Relaxed structures from a DFT study of one Kr atom in organosilicate glass (SiCOH) with CH2 as a quarter of its bridges (modelled as Si32C16O48H32)

They can include metastable forms, forms that only their symmetry keeps from distorting, and reference structures, such as a clean host or a free molecule. Many lattices were held, and may come from another functional. Learned potentials proposed many of the starting structures, and made any amorphous part.

A cell of the film with one added Kr (16 C, 32 H, 1 Kr, 48 O and 32 Si atoms), relaxed in r2SCAN+rVV10:
129
Lattice="12.4767 0.0585 -0.1955 0.0595 11.8126 0.023 -0.1961 0.0232 11.8297" pbc="T T T"
Si 1.958 10.915 0.043
H 2.297 3.86 0.134
C 2.339 2.799 0.402
C 10.326 0.285 0.52
H 7.639 8.507 0.481
H 1.295 2.488 0.559
O 0.511 11.268 0.621
Si 6.691 6.248 0.682
H 10.227 1.351 0.763
H 9.42 11.633 0.783
H 8.875 7.328 0.906
H 7.42 3.9 0.971
H 2.454 5.89 1.036
O 5.162 6.73 1.111
C 7.844 7.644 1.131
O 2.972 10.688 1.281
O 5.352 11.783 1.255
Si 11.772 11.328 1.495
C 7.153 4.717 1.652
O 4.734 3.24 1.94
O 11.422 9.771 1.893
Si 3.208 2.685 2.032
H 11.942 5.049 2.025
C 2.508 6.25 2.07
H 1.947 7.195 2.099
Si 4.026 11.532 2.162
H 8.036 4.923 2.272
O 3.278 1.132 2.536
Si 4.277 6.626 2.486
Si 5.812 4.145 2.767
Si 7.836 8.262 2.875
C 12.261 0.449 2.98
H 11.788 1.439 2.989
C 12.335 4.976 3.048
H 0.864 0.571 3.071
O 2.355 3.558 3.108
O 6.622 9.313 3.145
O 9.237 9.013 3.171
Si 1.729 5.071 3.273
Si 10.842 9.096 3.252
H 12.116 3.954 3.395
O 4.979 5.426 3.365
O 4.337 8.004 3.35
O 11.506 7.637 3.457
O 4.4 10.672 3.464
Si 5.163 9.295 3.853
O 6.458 3.276 3.971
O 7.648 7.081 3.991
H 9.091 1.975 4.089
Si 11.445 6.161 4.169
O 9.859 5.748 4.33
O 11.21 10.056 4.491
H 9.828 3.47 4.638
O 2.146 5.649 4.739
Si 12.021 11.466 4.655
C 9.162 2.659 4.952
Si 8.546 6.321 5.118
Si 7.451 3.33 5.263
O 11.035 0.661 5.5
O 5.265 9.273 5.472
Kr 3.8 1.515 5.646
H 1.404 10 5.58
H 1.878 11.701 5.603
C 1.059 11.013 5.823
C 7.523 5.037 5.937
C 12.178 6.166 5.881
H 6.499 5.431 5.997
Si 9.919 1.549 6.236
Si 1.485 5.607 6.23
H 12.074 7.193 6.259
O 9.083 7.328 6.288
O 6.334 11.548 6.292
O 6.742 2.354 6.368
H 1.357 3.127 6.421
H 11.545 5.54 6.525
H 2.938 3.833 6.693
Si 6.07 9.998 6.667
O 8.698 0.613 6.776
O 7.507 9.295 6.863
Si 7.117 0.919 6.979
C 1.873 3.938 6.952
H 7.893 4.955 6.97
O 2.265 6.708 7.146
H 5.008 6.944 7.26
O 10.65 2.245 7.53
Si 8.468 8.183 7.526
O 11.62 10.517 7.649
Si 0.623 11.129 7.593
O 0.484 0.89 7.996
H 5.049 5.331 7.954
O 5.225 9.899 8.056
C 4.875 6.389 8.204
O 9.687 8.841 8.338
Si 11.902 1.941 8.534
O 7.593 7.24 8.518
O 1.67 10.316 8.534
O 6.758 0.974 8.56
Si 3.069 6.627 8.572
H -0.086 7.485 8.574
Si 1.717 3.735 8.776
Si 11.066 9.528 8.823
O 0.155 3.292 9.081
O 2.842 8.074 9.283
O 2.65 2.528 9.388
Si 6.213 6.94 9.374
C -0.091 8.226 9.384
Si 1.572 9.041 9.542
C 2.236 5.318 9.621
Si 5.744 9.857 9.6
O 7.286 10.425 9.627
Si 7.501 0.211 9.777
O 9.041 0.574 9.752
O 11.468 1.25 9.939
H 1.346 5.812 10.038
H 12.156 7.754 10.121
O 5.762 8.339 10.112
O 10.819 10.445 10.151
Si 10.405 0.17 10.533
H 2.891 5.094 10.473
H 5.872 4.874 10.641
H 7.561 5.312 10.572
O 4.91 10.821 10.606
C 6.556 5.734 10.721
Si 2.821 1.822 10.834
O 2.14 0.348 10.887
O 4.416 1.593 11.056
O 1.712 9.56 11.065
O 6.838 0.653 11.193
Si 5.283 0.308 11.49

A cell of the film with one added Kr (16 C, 32 H, 1 Kr, 48 O and 32 Si atoms), relaxed in r2SCAN+rVV10:
129
Lattice="12.4767 0.0585 -0.1955 0.0595 11.8126 0.023 -0.1961 0.0232 11.8297" pbc="T T T"
Si 1.959 10.876 0.029
H 2.353 3.826 0.15
C 2.374 2.761 0.409
H 7.64 8.502 0.438
C 10.29 0.162 0.474
H 1.323 2.471 0.565
Si 6.707 6.237 0.631
O 0.502 11.213 0.595
H 9.429 11.405 0.678
H 10.073 1.196 0.768
H 8.891 7.325 0.825
H 7.411 3.881 0.896
H 2.462 5.857 0.999
O 5.178 6.713 1.07
C 7.865 7.633 1.075
O 5.331 11.753 1.217
O 2.953 10.66 1.287
Si 11.759 11.27 1.464
C 7.166 4.697 1.588
O 4.769 3.187 1.947
O 11.452 9.712 1.897
Si 3.239 2.642 2.043
H 11.949 5.051 1.991
C 2.521 6.214 2.034
H 1.958 7.158 2.067
H 8.064 4.888 2.191
Si 4.026 11.498 2.154
Si 4.292 6.596 2.445
O 3.304 1.097 2.576
Si 5.85 4.127 2.734
Si 7.862 8.22 2.829
C 12.201 0.451 2.928
H 11.677 1.415 2.91
H 0.793 0.625 3.017
C 12.34 4.951 3.012
Kr 7.923 0.316 3.13
O 2.374 3.525 3.099
O 6.639 9.26 3.1
Si 1.739 5.036 3.24
O 9.275 8.935 3.171
H 12.109 3.923 3.335
O 5 5.401 3.321
O 4.347 7.969 3.318
Si 10.881 9.058 3.271
O 4.432 10.633 3.44
O 11.571 7.618 3.52
Si 5.186 9.25 3.82
O 6.536 3.304 3.946
O 7.634 7.03 3.925
H 9.389 2.437 4.09
Si 11.462 6.115 4.168
O 9.859 5.763 4.311
O 11.245 10.053 4.486
Si 12.003 11.496 4.625
O 2.16 5.613 4.704
C 9.229 2.827 5.102
Si 8.536 6.332 5.086
H 9.849 3.726 5.165
Si 7.452 3.374 5.29
O 5.288 9.234 5.44
O 10.985 0.664 5.464
H 1.535 10.192 5.458
H 1.77 0.121 5.564
C 1.089 11.144 5.771
C 7.485 5.089 5.942
C 12.188 6.005 5.88
H 6.47 5.505 5.966
Si 9.889 1.539 6.248
Si 1.517 5.51 6.198
O 9.062 7.379 6.224
O 6.688 2.372 6.34
H 12.033 6.989 6.344
O 6.226 11.579 6.268
H 1.374 3.031 6.394
H 11.581 5.298 6.463
H 2.992 3.676 6.633
Si 6.051 10.011 6.632
O 8.633 0.606 6.713
O 7.522 9.375 6.828
Si 7.056 0.929 6.94
C 1.934 3.83 6.901
H 7.839 5.035 6.982
O 2.265 6.631 7.114
H 5.001 6.927 7.224
Si 8.461 8.23 7.472
Si 0.651 11.122 7.548
O 10.622 2.166 7.573
O 11.657 10.474 7.556
H 5.069 5.313 7.914
O 0.479 0.855 8.029
O 5.217 9.869 8.024
C 4.881 6.367 8.167
O 9.696 8.852 8.288
O 6.746 0.96 8.535
Si 11.899 1.915 8.55
Si 3.075 6.581 8.538
O 7.577 7.287 8.458
H -0.059 7.455 8.534
O 1.694 10.28 8.47
Si 1.74 3.678 8.734
Si 11.094 9.514 8.748
O 0.163 3.276 9.029
O 2.841 8.032 9.238
Si 6.216 6.94 9.327
C -0.078 8.206 9.333
O 2.644 2.475 9.38
Si 1.587 9.018 9.496
C 2.253 5.265 9.581
Si 5.739 9.836 9.567
O 7.28 10.403 9.591
Si 7.503 0.188 9.739
O 9.048 0.535 9.702
O 11.468 1.265 9.976
H 1.358 5.748 10.001
H 12.158 7.746 10.074
O 5.749 8.321 10.087
O 10.874 10.444 10.069
H 2.906 5.033 10.432
Si 10.411 0.141 10.497
H 7.603 5.335 10.525
H 5.925 4.858 10.577
O 4.906 10.804 10.57
C 6.588 5.732 10.666
Si 2.835 1.789 10.831
O 2.154 0.318 10.893
O 4.435 1.576 11.024
O 1.735 9.538 11.02
O 6.848 0.616 11.167
Si 5.288 0.284 11.458

A cell of the film with one added Kr (16 C, 32 H, 1 Kr, 48 O and 32 Si atoms), relaxed in r2SCAN+rVV10:
129
Lattice="12.4767 0.0585 -0.1955 0.0595 11.8126 0.023 -0.1961 0.0232 11.8297" pbc="T T T"
Si 1.934 10.945 0.066
H 2.268 3.877 0.171
C 2.313 2.813 0.435
C 10.284 0.294 0.517
H 7.664 8.568 0.504
H 1.27 2.504 0.604
O 0.472 11.271 0.624
Si 6.71 6.308 0.688
H 10.15 1.349 0.792
H 9.387 11.611 0.754
H 8.895 7.381 0.924
H 7.429 3.956 0.961
H 2.456 5.921 1.022
O 5.177 6.789 1.107
C 7.866 7.701 1.15
O 2.933 10.768 1.324
O 5.332 11.818 1.267
Si 11.734 11.347 1.498
C 7.16 4.767 1.649
O 4.726 3.301 1.908
O 11.399 9.792 1.919
H 11.944 5.104 2.024
Si 3.212 2.724 2.054
C 2.51 6.29 2.054
H 1.944 7.233 2.073
Si 4.019 11.583 2.198
H 8.039 4.963 2.278
Si 4.278 6.674 2.472
O 3.313 1.191 2.615
Si 5.806 4.196 2.748
Si 7.85 8.3 2.903
C 12.211 0.502 2.97
H 0.806 0.657 3.047
H 11.705 1.476 2.97
C 12.339 5.011 3.043
O 2.368 3.605 3.126
O 9.251 9.036 3.245
O 6.633 9.348 3.173
Si 1.734 5.116 3.266
O 4.333 8.048 3.341
Si 10.861 9.121 3.299
H 12.126 3.979 3.368
O 4.976 5.475 3.351
O 11.523 7.661 3.509
O 4.405 10.707 3.483
Si 5.164 9.327 3.864
O 6.43 3.323 3.957
O 7.643 7.097 3.991
H 9.031 2.006 4.095
Si 11.451 6.171 4.193
O 9.859 5.777 4.354
O 11.283 10.083 4.519
H 9.773 3.5 4.643
O 2.156 5.699 4.728
Si 12.018 11.537 4.664
C 9.108 2.69 4.957
Si 8.539 6.351 5.129
Si 7.4 3.368 5.265
O 10.975 0.685 5.501
O 5.248 9.286 5.484
H 1.546 10.241 5.519
H 1.773 0.172 5.634
C 1.093 11.192 5.826
C 7.508 5.071 5.95
C 12.189 6.105 5.902
H 6.495 5.486 6.031
Si 9.86 1.576 6.238
Si 1.513 5.591 6.222
O 6.648 2.397 6.349
H 12.057 7.104 6.34
O 9.057 7.38 6.289
O 6.228 11.602 6.309
H 1.374 3.109 6.403
H 11.573 5.425 6.508
H 2.989 3.758 6.653
Si 6.033 10.039 6.677
O 8.617 0.658 6.767
C 1.929 3.906 6.917
O 7.492 9.373 6.863
Si 7.034 0.971 6.975
H 7.891 4.972 6.977
O 2.264 6.704 7.145
H 4.994 6.982 7.276
O 10.596 2.269 7.532
Si 8.447 8.248 7.521
O 11.633 10.522 7.596
Si 0.624 11.177 7.595
O 0.433 0.919 8.045
H 5.049 5.371 7.974
O 5.199 9.914 8.071
C 4.867 6.428 8.221
O 9.673 8.9 8.331
Si 11.855 1.999 8.537
O 7.573 7.31 8.517
O 1.661 10.351 8.537
O 6.708 1.034 8.565
Si 3.056 6.648 8.578
H -0.105 7.516 8.617
Si 1.717 3.746 8.748
Si 11.06 9.581 8.8
O 0.133 3.353 9.014
O 2.813 8.096 9.281
O 2.607 2.538 9.407
Si 6.204 6.992 9.384
C -0.112 8.279 9.407
C 2.222 5.328 9.608
Si 1.561 9.081 9.555
Si 5.725 9.897 9.612
O 7.26 10.483 9.624
O 9.005 0.64 9.748
Si 7.465 0.271 9.774
O 11.415 1.366 9.97
H 1.324 5.81 10.024
O 5.754 8.384 10.137
O 10.823 10.539 10.099
H 12.126 7.832 10.156
Si 10.373 0.242 10.526
H 2.867 5.09 10.464
H 7.557 5.351 10.568
O 4.888 10.86 10.618
H 5.864 4.938 10.665
C 6.562 5.788 10.728
O 2.102 0.376 10.903
Si 2.786 1.846 10.856
Kr 10.537 5.036 10.995
O 4.382 1.625 11.073
O 1.729 9.592 11.081
O 6.809 0.701 11.198
Si 5.258 0.346 11.502

A cell of the film with one added Kr (16 C, 32 H, 1 Kr, 48 O and 32 Si atoms), relaxed in r2SCAN+rVV10:
129
Lattice="12.0024 0.1335 0.069 0.1336 11.9619 -0.0575 0.0689 -0.0571 11.9627" pbc="T T T"
H 1.117 5.468 0.109
Si 3.202 9.64 0.08
H 7.172 0.163 0.156
H 4.366 7.588 0.39
C 4.736 8.629 0.35
O 10.414 10.007 0.44
O 5.245 2.768 0.621
C 8.243 11.789 0.557
H 8.759 0.711 0.699
O 6.349 5.014 1.461
Si 10.419 6.492 1.522
O 7.117 7.536 1.463
O 2.359 9.82 1.467
Kr 1.742 1.654 1.564
H 9.1 4.461 1.732
Si 5.94 8.654 1.753
Si 5.696 3.598 1.914
O 11.886 5.991 2.027
Si 10.454 9.578 1.993
O 10.235 7.987 2.123
O 6.645 10.081 2.074
C 9.078 5.448 2.21
Si 7.353 6.083 2.178
Si 7.904 11.11 2.235
O 11.889 10.012 2.577
O 6.8 2.732 2.703
Si 1.413 9.384 2.716
O 2.308 5.352 2.792
O 9.235 10.319 2.769
O 4.431 3.836 2.876
O 1.402 7.786 2.964
Si 0.973 6.226 3.111
O 5.158 8.164 3.107
H 9.294 5.296 3.277
O 7.429 0.272 3.404
O 6.863 6.258 3.739
H 4.202 11.794 3.689
Si 3.469 4.764 3.775
Si 7.169 1.783 3.963
O 1.936 10.133 4.038
H 9.171 3.122 4.057
Si 5.532 7.046 4.231
H 5.283 10.513 4.19
O 4.313 6.008 4.407
H 11.443 5.141 4.547
C 4.529 11.213 4.566
H 2.214 2.938 4.727
C 8.619 2.536 4.803
C 0.249 5.703 4.751
O 5.886 1.661 4.963
H 9.297 1.718 5.089
C 2.677 3.845 5.141
Si 3.051 10.292 5.187
H 11.775 6.687 5.327
O 5.839 7.762 5.654
O 3.445 8.808 5.729
Si 5.164 0.463 5.78
H 3.418 3.511 5.879
Si 1.346 4.828 5.979
H 9.64 5.63 6.013
H 7.906 5.891 6.166
Si 8.491 3.476 6.44
O 2.385 11.111 6.429
C 8.749 5.316 6.572
O 3.996 1.12 6.721
Si 4.687 8.321 6.654
O 6.385 11.743 6.743
O 0.501 3.811 6.95
O 1.981 5.987 6.916
H 11.069 0.28 7.011
H 6.103 3.611 7.144
O 9.788 2.876 7.249
H 9.51 11.865 7.282
Si 2.705 0.401 7.406
O 1.465 1.415 7.429
H 6.766 1.988 7.377
C 6.994 3.056 7.467
O 5.178 9.564 7.547
O 4.216 7.144 7.634
C 10.328 0.192 7.817
O 7.737 9.916 8.04
Si 6.31 10.65 7.952
Si 0.865 2.746 8.118
Si 2.724 6.751 8.112
H 11.329 6.277 8.235
Si 8.95 5.861 8.37
O 8.393 7.394 8.425
Si 10.096 1.908 8.516
O 1.877 8.071 8.495
O 10.197 9.359 8.54
H 1.201 10.58 8.467
O 3.208 11.84 8.833
H 10.947 4.705 8.874
Si 8.675 8.903 8.901
C 10.71 5.769 8.994
Si 10.845 10.814 8.971
O 11.561 2.463 9.054
O 1.998 3.355 9.088
Si 7.401 3.405 9.235
O 7.998 4.93 9.332
O 2.9 5.824 9.406
C 0.596 10.378 9.357
C 5.921 11.393 9.598
H 6.428 0.32 9.755
C 8.745 2.213 9.791
Si 1.193 8.701 9.84
H 8.316 1.246 10.073
O 6.043 3.301 10.147
H 0.89 11.124 10.106
Si 4.218 11.913 10.106
Si 2.337 4.519 10.176
H 6.297 10.686 10.348
O 10.004 11.344 10.284
O 12.077 7.797 10.452
O 4.14 1.491 10.629
Si 11.494 6.28 10.608
H 9.215 2.6 10.707
C 8.379 9.07 10.724
H 7.307 9.037 10.934
O 2.336 8.778 10.997
Si 4.784 2.897 11.07
O 3.595 3.994 11.066
C 0.836 4.965 11.13
H 8.791 8.169 11.199
O 3.645 11.021 11.35
H 0.331 4.033 11.428
H 5.36 8.608 11.364
Si 9.265 10.526 11.472
O 10.426 6.369 11.864

A cell of the film with one added Kr (16 C, 32 H, 1 Kr, 48 O and 32 Si atoms), relaxed in r2SCAN+rVV10:
129
Lattice="12.0024 0.1335 0.069 0.1336 11.9619 -0.0575 0.0689 -0.0571 11.9627" pbc="T T T"
H 1.137 5.502 0.095
Si 3.204 9.632 0.078
H 7.185 0.17 0.154
C 4.74 8.622 0.346
H 4.371 7.581 0.392
O 10.419 10.004 0.439
O 5.245 2.767 0.62
C 8.254 11.793 0.556
H 8.773 0.712 0.7
O 6.351 5.012 1.46
Si 10.422 6.49 1.519
O 7.124 7.533 1.458
O 2.365 9.81 1.469
H 9.104 4.457 1.724
Si 5.948 8.653 1.746
Si 5.698 3.596 1.913
O 11.89 5.991 2.022
Si 10.458 9.575 1.992
O 10.236 7.985 2.122
O 6.654 10.079 2.063
C 9.082 5.443 2.205
Si 7.358 6.08 2.175
Si 7.911 11.111 2.232
O 11.894 10.008 2.575
O 6.802 2.729 2.7
Si 1.417 9.377 2.716
Kr 11.916 2.104 2.811
O 2.31 5.346 2.793
O 9.241 10.32 2.768
O 4.435 3.834 2.878
O 1.404 7.781 2.97
Si 0.974 6.22 3.11
O 5.167 8.166 3.103
H 9.299 5.287 3.271
O 7.433 0.27 3.403
O 6.869 6.257 3.736
H 4.204 11.793 3.686
Si 3.474 4.765 3.776
Si 7.171 1.781 3.961
O 1.938 10.131 4.037
H 9.163 3.133 4.055
Si 5.539 7.048 4.227
H 5.285 10.511 4.188
O 4.318 6.013 4.402
H 11.449 5.12 4.537
C 4.531 11.212 4.562
H 2.237 2.933 4.743
C 0.247 5.69 4.746
C 8.619 2.539 4.801
O 5.889 1.657 4.962
H 9.305 1.726 5.081
C 2.688 3.849 5.149
Si 3.054 10.29 5.184
H 11.762 6.669 5.32
O 5.845 7.764 5.649
O 3.45 8.806 5.726
Si 5.166 0.46 5.778
H 3.432 3.529 5.891
Si 1.346 4.823 5.977
H 9.636 5.629 6.012
H 7.902 5.89 6.168
Si 8.49 3.474 6.439
O 2.387 11.109 6.426
C 8.746 5.315 6.573
Si 4.691 8.318 6.65
O 3.997 1.119 6.718
O 6.384 11.737 6.742
O 0.5 3.804 6.945
O 1.971 5.987 6.916
H 11.066 0.279 7.005
H 6.101 3.605 7.143
O 9.787 2.874 7.247
H 9.509 11.861 7.279
Si 2.708 0.399 7.404
O 1.467 1.411 7.43
H 6.767 1.984 7.377
C 6.993 3.052 7.466
O 5.179 9.557 7.549
O 4.219 7.133 7.621
C 10.327 0.189 7.812
O 7.738 9.912 8.038
Si 6.31 10.646 7.952
Si 0.864 2.742 8.116
Si 2.727 6.747 8.106
H 11.334 6.245 8.231
Si 8.95 5.857 8.371
O 8.397 7.391 8.428
Si 10.095 1.904 8.513
O 1.889 8.071 8.493
O 10.199 9.357 8.536
H 1.203 10.573 8.453
O 3.213 11.836 8.829
H 10.934 4.687 8.893
Si 8.678 8.901 8.9
C 10.708 5.756 8.997
Si 10.848 10.812 8.965
O 11.561 2.457 9.051
O 1.995 3.354 9.087
Si 7.4 3.401 9.234
O 7.994 4.927 9.332
C 0.602 10.376 9.346
O 2.909 5.819 9.399
C 5.924 11.393 9.597
H 6.426 0.323 9.746
C 8.746 2.21 9.789
Si 1.196 8.7 9.834
H 8.317 1.244 10.074
O 6.043 3.294 10.146
H 0.899 11.124 10.091
Si 4.219 11.908 10.106
Si 2.34 4.519 10.172
H 6.305 10.692 10.349
O 10.014 11.343 10.282
O 12.073 7.797 10.436
O 4.138 1.486 10.631
Si 11.496 6.28 10.604
H 9.217 2.598 10.705
C 8.383 9.073 10.723
H 7.31 9.043 10.933
O 2.332 8.771 11
Si 4.783 2.892 11.069
O 3.596 3.99 11.062
C 0.846 4.978 11.13
H 8.792 8.171 11.2
O 3.646 11.012 11.345
H 5.361 8.597 11.358
H 0.347 4.051 11.456
Si 9.273 10.527 11.47
O 10.43 6.371 11.861

A cell of the film with one added Kr (16 C, 32 H, 1 Kr, 48 O and 32 Si atoms), relaxed in r2SCAN+rVV10:
129
Lattice="12.0024 0.1335 0.069 0.1336 11.9619 -0.0575 0.0689 -0.0571 11.9627" pbc="T T T"
H 7.201 0.182 0.145
H 1.14 5.524 0.094
Si 3.192 9.639 0.086
C 4.727 8.627 0.348
H 4.359 7.585 0.394
O 10.425 10.004 0.447
Kr 0.434 1.096 0.573
O 5.252 2.765 0.628
C 8.265 11.798 0.554
H 8.788 0.713 0.705
O 6.343 5.019 1.461
Si 10.421 6.494 1.523
O 7.116 7.54 1.454
O 2.357 9.819 1.479
H 9.096 4.466 1.708
Si 5.94 8.66 1.744
Si 5.696 3.602 1.919
O 11.884 5.987 2.033
Si 10.454 9.578 2.001
O 10.237 7.987 2.132
O 6.645 10.089 2.053
C 9.075 5.447 2.197
Si 7.353 6.089 2.171
Si 7.906 11.115 2.226
O 11.887 10.015 2.592
O 6.803 2.745 2.714
Si 1.41 9.382 2.726
O 2.307 5.354 2.799
O 9.231 10.32 2.769
O 4.429 3.839 2.878
O 1.395 7.784 2.971
Si 0.969 6.223 3.118
O 5.164 8.174 3.104
H 9.288 5.282 3.263
O 7.426 0.276 3.395
O 6.869 6.267 3.733
H 4.203 11.787 3.693
Si 3.472 4.771 3.779
Si 7.169 1.784 3.966
O 1.936 10.128 4.048
H 9.176 3.115 4.065
Si 5.539 7.055 4.227
H 5.286 10.508 4.197
O 4.32 6.016 4.404
H 11.44 5.137 4.556
C 4.53 11.209 4.571
H 2.225 2.939 4.73
C 8.619 2.532 4.81
C 0.247 5.698 4.758
O 5.887 1.656 4.967
H 9.294 1.713 5.101
C 2.682 3.849 5.147
Si 3.054 10.287 5.194
H 11.775 6.682 5.336
O 5.847 7.772 5.648
O 3.447 8.803 5.736
Si 5.164 0.46 5.784
H 3.424 3.516 5.884
Si 1.348 4.825 5.985
H 9.627 5.635 6.016
H 7.893 5.89 6.175
Si 8.487 3.475 6.445
O 2.388 11.108 6.435
C 8.738 5.317 6.578
O 3.995 1.119 6.725
Si 4.694 8.317 6.654
O 6.382 11.74 6.749
O 1.986 5.987 6.916
H 11.046 0.283 6.997
O 0.507 3.81 6.962
H 6.098 3.605 7.149
O 9.785 2.882 7.256
H 9.492 11.865 7.283
Si 2.705 0.4 7.411
O 1.465 1.413 7.434
H 6.764 1.984 7.382
C 6.99 3.052 7.471
O 4.234 7.127 7.625
O 5.176 9.559 7.555
C 10.313 0.192 7.81
O 7.733 9.914 8.046
Si 6.306 10.648 7.959
Si 0.863 2.74 8.128
Si 2.743 6.738 8.111
H 11.329 6.242 8.232
Si 8.944 5.858 8.376
O 8.39 7.392 8.436
H 1.182 10.531 8.383
Si 10.089 1.905 8.518
O 1.909 8.061 8.505
O 10.194 9.358 8.531
O 3.207 11.842 8.839
H 10.928 4.687 8.902
Si 8.675 8.903 8.904
C 10.703 5.757 9.001
Si 10.848 10.812 8.956
O 11.556 2.452 9.057
O 1.99 3.342 9.111
Si 7.395 3.401 9.24
O 7.991 4.926 9.338
C 0.607 10.371 9.302
O 2.926 5.801 9.396
C 5.918 11.393 9.605
H 6.422 0.322 9.757
C 8.741 2.209 9.795
Si 1.196 8.705 9.826
H 0.935 11.14 10.01
H 8.312 1.242 10.078
Si 4.214 11.911 10.115
O 6.037 3.297 10.151
Si 2.342 4.516 10.183
O 10.035 11.341 10.286
O 12.064 7.809 10.422
H 6.297 10.69 10.356
O 4.137 1.488 10.642
Si 11.495 6.291 10.603
H 9.213 2.595 10.711
C 8.389 9.078 10.728
H 7.317 9.053 10.943
O 2.311 8.786 11.01
Si 4.782 2.893 11.08
O 3.591 3.988 11.082
C 0.848 4.995 11.133
H 8.797 8.175 11.204
H 5.345 8.604 11.358
O 3.639 11.018 11.354
H 0.347 4.073 11.465
Si 9.285 10.529 11.472
O 10.434 6.384 11.865

A cell of the film with one added Kr (16 C, 32 H, 1 Kr, 48 O and 32 Si atoms), relaxed in r2SCAN+rVV10:
129
Lattice="12.0024 0.1335 0.069 0.1336 11.9619 -0.0575 0.0689 -0.0571 11.9627" pbc="T T T"
H 1.101 5.495 0.113
Si 3.185 9.659 0.09
H 7.17 0.208 0.173
H 4.352 7.609 0.409
C 4.721 8.65 0.362
O 10.402 10.036 0.451
O 5.22 2.798 0.633
C 8.238 11.825 0.574
H 8.761 0.741 0.722
O 6.334 5.037 1.476
Si 10.402 6.517 1.529
O 7.103 7.561 1.475
O 2.342 9.838 1.478
H 9.087 4.483 1.756
Si 5.929 8.682 1.762
Si 5.678 3.623 1.927
O 11.871 6.019 2.03
Si 10.439 9.603 2.003
O 10.218 8.012 2.128
O 6.634 10.109 2.076
C 9.063 5.475 2.225
Si 7.338 6.108 2.192
Si 7.893 11.139 2.248
Kr 11.925 2.269 2.59
O 11.875 10.034 2.59
O 6.779 2.75 2.71
Si 1.398 9.403 2.728
O 2.288 5.371 2.803
O 9.221 10.344 2.782
O 4.418 3.865 2.894
O 1.385 7.807 2.981
Si 0.954 6.247 3.119
O 5.149 8.199 3.12
H 9.284 5.333 3.293
O 7.419 0.296 3.422
H 4.18 11.825 3.7
Si 3.453 4.794 3.789
O 6.843 6.282 3.752
Si 7.153 1.809 3.975
O 1.92 10.156 4.048
H 9.13 3.181 4.061
Si 5.516 7.077 4.243
H 5.264 10.543 4.194
O 4.29 6.046 4.414
H 11.429 5.143 4.544
C 4.511 11.241 4.574
C 8.6 2.576 4.808
H 2.217 2.959 4.755
C 0.224 5.716 4.753
O 5.872 1.685 4.977
H 9.298 1.77 5.078
C 2.667 3.877 5.161
Si 3.035 10.317 5.196
H 11.737 6.693 5.327
O 5.825 7.788 5.667
O 3.432 8.835 5.739
Si 5.147 0.487 5.79
H 3.411 3.561 5.904
Si 1.324 4.852 5.987
H 9.611 5.662 6.026
H 7.877 5.915 6.185
O 2.369 11.136 6.439
Si 8.471 3.502 6.452
C 8.723 5.344 6.588
O 3.98 1.145 6.732
Si 4.671 8.345 6.666
O 6.365 11.761 6.752
O 1.947 6.018 6.923
H 11.049 0.302 7.018
O 0.479 3.832 6.956
H 6.082 3.629 7.157
O 9.768 2.899 7.258
H 9.491 11.886 7.291
Si 2.688 0.426 7.415
O 1.447 1.438 7.435
H 6.75 2.009 7.389
C 6.974 3.077 7.479
O 4.195 7.161 7.636
O 5.16 9.582 7.567
C 10.309 0.214 7.825
Si 6.29 10.673 7.965
Si 0.845 2.768 8.125
Si 2.701 6.777 8.117
O 7.718 9.94 8.056
H 11.307 6.293 8.242
Si 8.928 5.885 8.385
Si 10.076 1.93 8.524
O 8.372 7.418 8.45
O 1.863 8.1 8.504
H 1.185 10.603 8.477
O 10.178 9.382 8.555
O 3.189 11.866 8.843
H 10.923 4.723 8.887
Si 8.656 8.929 8.92
C 10.689 5.789 9.004
Si 10.827 10.838 8.981
O 11.543 2.485 9.061
O 1.979 3.379 9.094
Si 7.381 3.425 9.247
O 7.976 4.95 9.345
O 2.877 5.848 9.41
C 0.579 10.402 9.367
C 5.903 11.429 9.606
H 6.397 0.367 9.745
C 8.729 2.236 9.802
Si 1.175 8.725 9.85
H 8.302 1.269 10.088
H 0.873 11.148 10.115
Si 4.197 11.937 10.118
O 6.024 3.316 10.159
Si 2.318 4.544 10.181
O 9.992 11.373 10.295
H 6.293 10.74 10.364
O 12.058 7.819 10.456
O 4.113 1.514 10.647
Si 11.475 6.302 10.616
H 9.201 2.626 10.716
C 8.359 9.105 10.742
H 7.286 9.083 10.949
O 2.316 8.796 11.01
Si 4.761 2.92 11.082
O 3.577 4.021 11.069
C 0.817 4.989 11.138
H 8.762 8.202 11.223
H 0.314 4.058 11.44
H 5.342 8.624 11.374
O 3.627 11.038 11.356
Si 9.253 10.558 11.486
O 10.406 6.392 11.871
